Relaxed structures: Fm-3m SrCl2(110) on P41212 TeO2(110)

3 cells of SrCl2(110) on 2 of TeO2(110), with [001] along [1-10]; the film is strained by +2.9% and −3.0% in the plane and −0.5% along its normal. The learned potential PET-MAD placed the film on the substrate, for up to three pairs of terminations. DFT then relaxed up to 6 Å on each side of the interface, with the rest of the substrate held and the rest of the film rigid, and the same atoms of each slab alone.

The interface (48 Cl, 96 O, 24 Sr and 48 Te atoms), relaxed in r2SCAN+rVV10:
216
Lattice="6.7541 0 0 0 15.2001 0 0 0 53.76" pbc="T T F"
O 4.801 0.999 6.699
O 4.801 8.599 6.699
Te 0.072 0.448 7.162
Te 3.284 1.982 7.166
Te 0.072 8.049 7.162
Te 3.284 9.582 7.166
O 2.216 0.449 7.431
O 2.216 8.049 7.431
O 0.128 1.951 8.274
O 6.411 6.646 8.3
O 0.128 9.551 8.274
O 6.411 14.246 8.3
O 3.731 2.397 8.977
O 2.911 5.323 9.04
O 3.731 9.997 8.977
O 2.911 12.924 9.04
O 5.436 4.394 9.785
O 5.436 11.994 9.785
O 1.33 3.455 10.127
O 1.33 11.055 10.127
Te 3.364 4.003 10.203
Te 3.364 11.603 10.203
Te 6.614 5.776 10.296
Te 6.614 13.376 10.296
Te 0.114 2.041 10.402
Te 0.114 9.641 10.402
Te 3.362 7.571 10.492
Te 3.362 15.171 10.492
O 1.271 0.549 10.57
O 1.271 8.149 10.57
O 5.359 7.1 10.853
O 5.359 14.7 10.853
O 3.705 1.386 11.716
O 2.868 6.176 11.701
O 3.705 8.986 11.716
O 2.868 13.776 11.701
O 6.356 5.154 12.335
O 6.356 12.754 12.335
O 0.426 2.323 12.476
O 0.426 9.923 12.476
O 4.713 3.311 13.342
O 2.041 4.289 13.342
O 4.713 10.911 13.342
O 2.041 11.889 13.342
Te 0 3.8 13.595
Te 0 11.4 13.595
Te 3.531 1.9 13.749
Te 3.223 5.7 13.749
Te 3.531 9.5 13.749
Te 3.223 13.3 13.749
Te 0 0 13.904
Te 0 7.6 13.904
O 4.713 0.489 14.157
O 2.041 7.111 14.157
O 4.713 8.089 14.157
O 2.041 14.711 14.157
O 0.407 1.411 15.085
O 6.347 6.189 15.085
O 0.407 9.011 15.085
O 6.347 13.789 15.085
O 3.784 2.389 15.791
O 2.97 5.211 15.791
O 3.784 9.989 15.791
O 2.97 12.811 15.791
O 1.336 3.311 16.719
O 5.418 4.289 16.719
O 1.336 10.911 16.719
O 5.418 11.889 16.719
Te 3.377 3.8 16.972
Te 3.377 11.4 16.972
Te 0.154 1.9 17.126
Te 6.6 5.7 17.126
Te 0.154 9.5 17.126
Te 6.6 13.3 17.126
Te 3.377 0 17.281
Te 3.377 7.6 17.281
O 1.336 0.489 17.534
O 5.418 7.111 17.534
O 1.336 8.089 17.534
O 5.418 14.711 17.534
O 3.784 1.411 18.462
O 2.97 6.189 18.462
O 3.784 9.011 18.462
O 2.97 13.789 18.462
O 0.407 2.389 19.168
O 6.347 5.211 19.168
O 0.407 9.989 19.168
O 6.347 12.811 19.168
O 4.713 3.311 20.096
O 2.041 4.289 20.096
O 4.713 10.911 20.096
O 2.041 11.889 20.096
Te 0 3.8 20.349
Te 0 11.4 20.349
Te 3.531 1.9 20.503
Te 3.223 5.7 20.503
Te 3.531 9.5 20.503
Te 3.223 13.3 20.503
Te 0 0 20.658
Te 0 7.6 20.658
O 4.713 0.489 20.911
O 2.041 7.111 20.911
O 4.713 8.089 20.911
O 2.041 14.711 20.911
O 6.344 6.137 21.762
O 6.372 13.709 21.768
O 0.38 1.35 21.922
O 0.39 8.989 21.892
O 2.892 12.757 22.534
O 3.835 2.35 22.568
O 3.034 5.229 22.572
O 3.792 9.955 22.605
O 1.426 3.3 23.32
O 5.438 4.239 23.435
O 5.367 11.983 23.51
O 1.291 10.885 23.567
Te 3.345 11.405 23.742
Te 3.386 3.772 23.759
Te 6.595 13.39 23.835
Te 6.486 5.748 23.864
Te 3.225 7.584 23.925
Te 6.752 9.549 23.895
Te 3.499 0.217 24.001
Te 0.256 1.957 23.99
O 5.172 7.114 24.011
O 5.52 14.914 24.023
O 1.425 0.552 24.44
O 1.062 8.106 24.421
O 2.704 6.128 25.12
O 3.285 13.708 25.123
O 3.913 1.453 25.258
O 3.459 8.545 25.521
O 6.089 5.395 25.831
O 0.748 2.891 25.89
O 6.182 13.217 25.909
O 6.588 10.331 25.952
Te 2.4 7.101 26.823
O 1.799 12.17 26.773
Te 3.164 13.445 27.014
Te 0.106 4.19 27.076
Te 6.585 11.804 27.066
O 1.635 5.243 27.42
O 4.298 12.022 27.454
O 3.914 6.676 27.713
Cl 1.402 2.688 29.492
Cl 2.322 8.931 29.823
Cl 5.766 9.05 29.757
Cl 2.14 13.738 29.83
Cl 5.5 13.985 29.772
Sr 4.142 6.653 30.037
Sr 3.968 11.33 29.972
Sr 3.761 1.16 30.082
Cl 4.899 3.832 30.196
Sr 0.439 3.675 32.188
Cl 2.259 6.152 32.176
Cl 5.579 1.158 32.344
Sr 0.598 8.852 32.255
Cl 2.208 11.37 32.337
Sr 0.465 13.864 32.294
Cl 2.14 1.152 32.428
Cl 5.762 6.367 32.423
Cl 5.633 11.362 32.352
Sr 3.882 1.197 34.752
Cl 2.209 3.73 34.752
Cl 5.554 3.731 34.751
Sr 3.882 6.264 34.752
Cl 2.209 8.797 34.752
Cl 5.554 8.797 34.751
Sr 3.882 11.331 34.752
Cl 2.209 13.864 34.752
Cl 5.554 13.864 34.751
Cl 2.177 1.197 37.2
Cl 5.586 1.197 37.201
Sr 0.505 3.731 37.201
Cl 2.177 6.264 37.2
Cl 5.586 6.264 37.201
Sr 0.505 8.797 37.201
Cl 2.177 11.331 37.2
Cl 5.586 11.33 37.201
Sr 0.505 13.864 37.201
Sr 3.882 1.197 39.65
Cl 2.209 3.73 39.65
Cl 5.554 3.731 39.649
Sr 3.882 6.264 39.65
Cl 2.209 8.797 39.65
Cl 5.554 8.797 39.649
Sr 3.882 11.331 39.65
Cl 2.209 13.864 39.65
Cl 5.554 13.864 39.649
Cl 2.177 1.197 42.098
Cl 5.586 1.197 42.099
Sr 0.505 3.731 42.098
Cl 2.177 6.264 42.098
Cl 5.586 6.264 42.099
Sr 0.505 8.797 42.098
Cl 2.177 11.331 42.098
Cl 5.586 11.33 42.099
Sr 0.505 13.864 42.098
Cl 2.231 3.73 44.503
Cl 5.53 3.732 44.505
Cl 2.231 8.796 44.503
Cl 5.53 8.799 44.505
Cl 2.231 13.863 44.503
Cl 5.53 13.866 44.505
Sr 3.883 1.198 44.636
Sr 3.883 6.265 44.636
Sr 3.883 11.332 44.636
Sr 0.504 3.731 46.77
Sr 0.504 8.798 46.77
Sr 0.504 13.865 46.77
Cl 2.152 1.195 47.046
Cl 2.152 6.262 47.046
Cl 2.152 11.329 47.046
Cl 5.612 1.201 47.054
Cl 5.612 6.268 47.054
Cl 5.612 11.335 47.054

The strained slab of Fm-3m SrCl2(110) alone (48 Cl and 24 Sr atoms), relaxed in r2SCAN+rVV10:
72
Lattice="6.7541 0 0 0 15.2001 0 0 0 30.72" pbc="T T F"
Cl 2.232 3.733 6.731
Cl 5.518 3.729 6.738
Cl 2.232 8.799 6.731
Cl 5.518 8.796 6.738
Cl 2.232 13.866 6.731
Cl 5.518 13.863 6.738
Sr 3.876 1.198 7.015
Sr 3.876 6.265 7.015
Sr 3.876 11.332 7.015
Sr 0.5 3.731 9.144
Sr 0.5 8.798 9.144
Sr 0.5 13.864 9.144
Cl 2.148 1.197 9.277
Cl 5.603 1.196 9.277
Cl 2.148 6.263 9.277
Cl 5.603 6.263 9.277
Cl 2.148 11.33 9.277
Cl 5.603 11.329 9.277
Sr 3.876 1.196 11.686
Cl 2.202 3.729 11.687
Cl 5.548 3.73 11.686
Sr 3.876 6.263 11.686
Cl 2.202 8.796 11.687
Cl 5.548 8.796 11.686
Sr 3.876 11.33 11.686
Cl 2.202 13.863 11.687
Cl 5.548 13.863 11.686
Cl 2.171 1.196 14.135
Cl 5.579 1.196 14.136
Sr 0.499 3.73 14.135
Cl 2.171 6.263 14.135
Cl 5.579 6.263 14.136
Sr 0.499 8.796 14.135
Cl 2.171 11.33 14.135
Cl 5.579 11.329 14.136
Sr 0.499 13.863 14.135
Sr 3.876 1.196 16.584
Cl 2.202 3.729 16.584
Cl 5.548 3.73 16.584
Sr 3.876 6.263 16.584
Cl 2.202 8.796 16.584
Cl 5.548 8.796 16.584
Sr 3.876 11.33 16.584
Cl 2.202 13.863 16.584
Cl 5.548 13.863 16.584
Cl 2.171 1.196 19.033
Cl 5.579 1.196 19.033
Sr 0.499 3.73 19.033
Cl 2.171 6.263 19.033
Cl 5.579 6.263 19.033
Sr 0.499 8.796 19.033
Cl 2.171 11.33 19.033
Cl 5.579 11.329 19.033
Sr 0.499 13.863 19.033
Cl 2.225 3.729 21.438
Cl 5.524 3.731 21.439
Cl 2.225 8.795 21.438
Cl 5.524 8.798 21.439
Cl 2.225 13.862 21.438
Cl 5.524 13.864 21.439
Sr 3.877 1.197 21.571
Sr 3.877 6.264 21.571
Sr 3.877 11.331 21.571
Sr 0.498 3.73 23.704
Sr 0.498 8.797 23.704
Sr 0.498 13.864 23.704
Cl 2.146 1.194 23.98
Cl 5.606 1.2 23.989
Cl 2.146 6.261 23.98
Cl 5.606 6.267 23.989
Cl 2.146 11.327 23.98
Cl 5.606 11.334 23.989

The interface (48 Cl, 96 O, 24 Sr and 48 Te atoms), relaxed in r2SCAN+rVV10:
216
Lattice="6.7541 0 0 0 15.2001 0 0 0 56" pbc="T T F"
O 5.139 2.938 7.525
O 5.139 10.538 7.525
Te 3.637 2.231 8.221
Te 3.637 9.831 8.221
Te 6.246 7.58 8.33
Te 6.246 15.18 8.33
O 4.346 0.399 8.527
O 4.346 7.999 8.527
O 0.322 1.213 9.447
O 6.204 6.059 9.397
O 0.322 8.813 9.447
O 6.204 13.659 9.397
O 3.799 2.478 10.13
O 3.799 10.078 10.13
O 2.92 5.314 10.233
O 2.92 12.914 10.233
O 1.272 3.252 11.003
O 1.272 10.852 11.003
O 5.357 4.215 11.255
O 5.357 11.815 11.255
Te 3.271 3.938 11.381
Te 3.271 11.538 11.381
Te 0.089 1.886 11.521
Te 6.542 5.653 11.478
Te 0.089 9.486 11.521
Te 6.542 13.253 11.478
Te 3.306 7.555 11.651
Te 3.306 15.155 11.651
O 5.351 7.076 11.879
O 5.351 14.676 11.879
O 1.258 0.441 11.951
O 1.258 8.042 11.951
O 3.745 1.356 12.87
O 2.918 6.146 12.868
O 3.745 8.956 12.87
O 2.918 13.745 12.868
O 0.411 2.395 13.535
O 0.411 9.995 13.535
O 6.377 5.246 13.578
O 6.377 12.846 13.578
O 4.713 3.311 14.492
O 2.041 4.289 14.492
O 4.713 10.911 14.492
O 2.041 11.889 14.492
Te 0 3.8 14.745
Te 0 11.4 14.745
Te 3.531 1.9 14.899
Te 3.223 5.7 14.899
Te 3.531 9.5 14.899
Te 3.223 13.3 14.899
Te 0 0 15.053
Te 0 7.6 15.053
O 4.713 0.489 15.306
O 2.041 7.111 15.306
O 4.713 8.089 15.306
O 2.041 14.711 15.306
O 0.407 1.411 16.235
O 6.347 6.189 16.235
O 0.407 9.011 16.235
O 6.347 13.789 16.235
O 3.784 2.389 16.94
O 2.97 5.211 16.94
O 3.784 9.989 16.94
O 2.97 12.811 16.94
O 1.336 3.311 17.869
O 5.418 4.289 17.869
O 1.336 10.911 17.869
O 5.418 11.889 17.869
Te 3.377 3.8 18.122
Te 3.377 11.4 18.122
Te 0.154 1.9 18.276
Te 6.6 5.7 18.276
Te 0.154 9.5 18.276
Te 6.6 13.3 18.276
Te 3.377 0 18.43
Te 3.377 7.6 18.43
O 1.336 0.489 18.683
O 5.418 7.111 18.683
O 1.336 8.089 18.683
O 5.418 14.711 18.683
O 3.784 1.411 19.612
O 2.97 6.189 19.612
O 3.784 9.011 19.612
O 2.97 13.789 19.612
O 0.407 2.389 20.317
O 6.347 5.211 20.317
O 0.407 9.989 20.317
O 6.347 12.811 20.317
O 4.713 3.311 21.246
O 2.041 4.289 21.246
O 4.713 10.911 21.246
O 2.041 11.889 21.246
Te 0 3.8 21.499
Te 0 11.4 21.499
Te 3.531 1.9 21.653
Te 3.223 5.7 21.653
Te 3.531 9.5 21.653
Te 3.223 13.3 21.653
Te 0 0 21.808
Te 0 7.6 21.808
O 4.713 0.489 22.061
O 2.041 7.111 22.061
O 4.713 8.089 22.061
O 2.041 14.711 22.061
O 0.38 1.429 22.982
O 6.337 6.196 23.002
O 0.351 9.025 23.005
O 6.352 13.793 23.034
O 3.854 2.359 23.671
O 3.017 5.153 23.673
O 3.905 9.999 23.673
O 3.084 12.808 23.699
O 1.433 10.906 24.445
O 1.409 3.268 24.698
O 5.525 4.279 24.671
O 5.499 11.877 24.784
Te 3.443 3.752 24.878
Te 3.421 11.365 24.888
Te 6.702 5.72 25.016
Te 0.276 9.534 25.037
Te 6.633 13.369 25.04
Te 0.166 1.892 25.085
Te 3.398 0.15 25.178
Te 3.536 7.774 25.192
O 1.321 0.438 25.362
O 1.463 8.131 25.357
O 5.525 7.08 25.548
O 5.419 14.715 25.505
O 3.772 1.524 26.303
O 3.92 9.16 26.302
O 2.973 6.333 26.427
O 2.917 13.906 26.485
O 0.835 10.301 27.031
O 0.378 2.33 27.148
O 6.594 5.138 27.102
O 6.477 12.942 27.254
O 2.513 4.038 27.758
Te 0.604 3.848 28.193
Te 3.504 5.665 28.151
Te 0.418 11.583 28.284
Te 3.366 13.872 28.354
O 2.253 12.246 28.674
O 2.342 0.02 28.982
O 2.157 6.372 29.137
Cl 4.574 4.5 30.764
Cl 4.022 8.847 31.229
Cl 0.617 8.899 31.209
Cl 0.469 13.541 31.199
Sr 2.092 0.764 31.301
Cl 3.906 13.645 31.344
Cl 1.229 3.56 31.537
Sr 2.323 6.469 31.51
Sr 2.331 11.186 31.501
Cl 3.948 1.253 33.517
Sr 5.728 3.724 33.573
Sr 5.689 8.759 33.668
Sr 5.668 13.777 33.733
Cl 0.503 1.036 33.755
Cl 4.037 6.215 33.813
Cl 0.551 6.259 33.768
Cl 0.595 11.283 33.809
Cl 4.045 11.264 33.809
Sr 2.312 1.148 36.161
Cl 0.638 3.68 36.162
Cl 3.983 3.681 36.161
Sr 2.312 6.214 36.161
Cl 0.638 8.747 36.162
Cl 3.983 8.748 36.161
Sr 2.312 11.281 36.161
Cl 0.638 13.814 36.162
Cl 3.983 13.814 36.161
Cl 0.606 1.148 38.61
Cl 4.015 1.147 38.611
Sr 5.689 3.681 38.61
Cl 0.606 6.214 38.61
Cl 4.015 6.214 38.611
Sr 5.689 8.748 38.61
Cl 0.606 11.281 38.61
Cl 4.015 11.281 38.611
Sr 5.689 13.814 38.61
Sr 2.312 1.148 41.059
Cl 0.638 3.68 41.059
Cl 3.983 3.681 41.059
Sr 2.312 6.214 41.059
Cl 0.638 8.747 41.059
Cl 3.983 8.748 41.059
Sr 2.312 11.281 41.059
Cl 0.638 13.814 41.059
Cl 3.983 13.814 41.059
Cl 0.606 1.148 43.508
Cl 4.015 1.147 43.508
Sr 5.689 3.681 43.508
Cl 0.606 6.214 43.508
Cl 4.015 6.214 43.508
Sr 5.689 8.748 43.508
Cl 0.606 11.281 43.508
Cl 4.015 11.281 43.508
Sr 5.689 13.814 43.508
Cl 0.661 3.68 45.913
Cl 3.959 3.682 45.914
Cl 0.661 8.747 45.913
Cl 3.959 8.749 45.914
Cl 0.661 13.813 45.913
Cl 3.959 13.816 45.914
Sr 2.312 1.149 46.046
Sr 2.312 6.215 46.046
Sr 2.312 11.282 46.046
Sr 5.688 3.682 48.179
Sr 5.688 8.748 48.179
Sr 5.688 13.815 48.179
Cl 0.582 1.145 48.455
Cl 4.042 1.152 48.464
Cl 0.582 6.212 48.455
Cl 4.042 6.218 48.464
Cl 0.582 11.279 48.455
Cl 4.042 11.285 48.464
